Relaxed structures: Im-3m Li(110) on Pm-3m TmAu(110)

6 cells of Li(110) on 3 of TmAu(110), with [1-11] along [1-11]; the film is strained by +1.0% and +1.0% in the plane and −0.7% along its normal. The learned potential PET-MAD placed the film on the substrate, for up to three pairs of terminations. DFT then relaxed up to 6 Å on each side of the interface, with the rest of the substrate held and the rest of the film rigid, and the same atoms of each slab alone.

The interface (Au15Li30Tm15), relaxed in r2SCAN+rVV10:
60
Lattice="3.5095 4.9633 0 -7.0191 4.9633 0 0 0 35.84" pbc="T T F"
Tm -3.511 4.962 6.731
Tm -0.001 4.962 6.731
Tm 3.509 4.962 6.731
Au -1.76 2.479 7.041
Au 1.749 2.479 7.041
Au -1.76 7.443 7.041
Au -5.265 4.957 9.225
Au -1.755 4.957 9.225
Au 1.754 4.957 9.225
Tm -0.003 2.475 9.423
Tm -3.512 7.438 9.423
Tm -0.003 7.438 9.423
Tm 0 0 11.972
Au -1.755 2.482 11.972
Au 1.755 2.482 11.972
Tm -3.51 4.963 11.972
Tm 0 4.963 11.972
Au -1.755 7.445 11.972
Tm -0.002 2.481 14.425
Au -5.275 4.964 14.419
Au -1.749 4.96 14.419
Au 1.75 4.962 14.45
Tm -3.485 7.441 14.47
Tm -0.031 7.447 14.468
Au -1.719 2.447 16.81
Au 1.711 2.522 16.813
Tm -3.515 4.963 16.855
Tm -0.023 4.998 16.873
Tm -3.496 9.894 16.872
Au -1.763 7.444 17.231
Li -0.012 2.477 19.041
Li -2.938 2.783 19.148
Li -4.109 7.134 19.154
Li -5.457 4.109 19.556
Li -1.589 5.808 19.562
Li 1.74 4.955 19.666
Li 0.48 0.851 21.795
Li -0.621 4.039 21.783
Li -3.561 4.951 21.802
Li 1.009 6.614 21.947
Li -4.682 8.212 21.944
Li -1.829 7.439 21.997
Li -0.087 2.452 24.305
Li -3.012 3.279 24.305
Li 1.668 4.933 24.305
Li -1.257 5.761 24.305
Li -4.182 6.588 24.305
Li -2.427 9.069 24.305
Li 0.498 0.799 26.709
Li 2.253 3.281 26.709
Li -0.671 4.108 26.709
Li -3.596 4.935 26.709
Li 1.083 6.59 26.709
Li -1.841 7.417 26.709
Li -0.089 2.454 29.061
Li -3.013 3.281 29.061
Li 1.666 4.935 29.061
Li -1.259 5.762 29.061
Li -4.183 6.59 29.061
Li -2.429 9.071 29.061

The strained slab of Im-3m Li(110) alone (Li30), relaxed in r2SCAN+rVV10:
30
Lattice="3.5095 4.9633 0 -7.0191 4.9633 0 0 0 23.04" pbc="T T F"
Li -0.094 2.45 6.767
Li -3.018 3.278 6.767
Li 1.661 4.932 6.767
Li -1.263 5.759 6.767
Li -4.188 6.587 6.767
Li -2.433 9.068 6.767
Li 0.495 0.796 9.117
Li 2.25 3.278 9.117
Li -0.675 4.105 9.117
Li -3.599 4.932 9.117
Li 1.08 6.587 9.117
Li -1.845 7.414 9.117
Li -0.091 2.448 11.517
Li -3.016 3.275 11.517
Li 1.664 4.93 11.517
Li -1.261 5.757 11.517
Li -4.185 6.584 11.517
Li -2.431 9.066 11.517
Li 0.495 0.795 13.921
Li 2.249 3.277 13.921
Li -0.675 4.104 13.921
Li -3.6 4.931 13.921
Li 1.08 6.586 13.921
Li -1.845 7.413 13.921
Li -0.093 2.45 16.273
Li -3.017 3.277 16.273
Li 1.662 4.932 16.273
Li -1.262 5.759 16.273
Li -4.187 6.586 16.273
Li -2.432 9.068 16.273
